Relaxed point defects in LuSnPd (F-43m)

Each is one defect in a periodic cell, named by the atoms that it adds and removes. Nearby atoms may have rearranged, and its site needn't be the most stable one. Unless it was free, the lattice is the bulk crystal's, which may come from another functional.

One Sn vacancy (Lu16Pd16Sn15), relaxed in r2SCAN:
47
Lattice="-6.5177 6.5177 -6.5177 6.5177 6.5177 -6.5177 6.5177 -6.5177 -6.5177" pbc="T T T"
Pd 4.877 1.641 -14.667
Pd 1.641 4.877 -14.667
Sn 3.274 0.002 -13.033
Lu 6.515 0.003 -13.033
Sn 6.515 3.243 -13.033
Sn 0.002 3.274 -13.033
Lu 3.259 3.259 -13.013
Lu 0.003 6.515 -13.033
Sn 3.243 6.515 -13.033
Pd 1.565 1.565 -11.471
Pd 4.953 4.953 -11.471
Pd 4.877 -1.632 -11.394
Pd 8.15 1.641 -11.394
Pd -1.632 4.877 -11.394
Pd 1.641 8.15 -11.394
Sn 0.002 0.002 -9.761
Lu 3.259 0.023 -9.777
Sn 6.515 0.002 -9.792
Lu 9.777 0 -9.777
Lu 0.023 3.259 -9.777
Lu 6.495 3.259 -9.777
Sn 0.002 6.515 -9.792
Lu 3.259 6.495 -9.777
Sn 6.515 6.515 -9.761
Lu 0 9.777 -9.777
Pd 1.641 -1.632 -8.159
Pd -1.632 1.641 -8.159
Pd 8.15 4.877 -8.159
Pd 4.877 8.15 -8.159
Pd 4.953 1.565 -8.083
Pd 1.565 4.953 -8.083
Lu 3.259 -3.259 -6.518
Lu 0.003 0.003 -6.52
Sn 3.243 0.002 -6.52
Sn 0.002 3.243 -6.52
Lu -3.259 3.259 -6.518
Lu 3.259 3.259 -6.54
Sn 6.515 3.274 -6.52
Sn 3.274 6.515 -6.52
Lu 6.515 6.515 -6.52
Pd 1.641 1.641 -4.886
Pd 4.877 4.877 -4.886
Sn 3.259 -3.259 -3.259
Lu 3.259 0 -3.259
Sn -3.259 3.259 -3.259
Lu 0 3.259 -3.259
Sn 3.259 3.259 -3.259
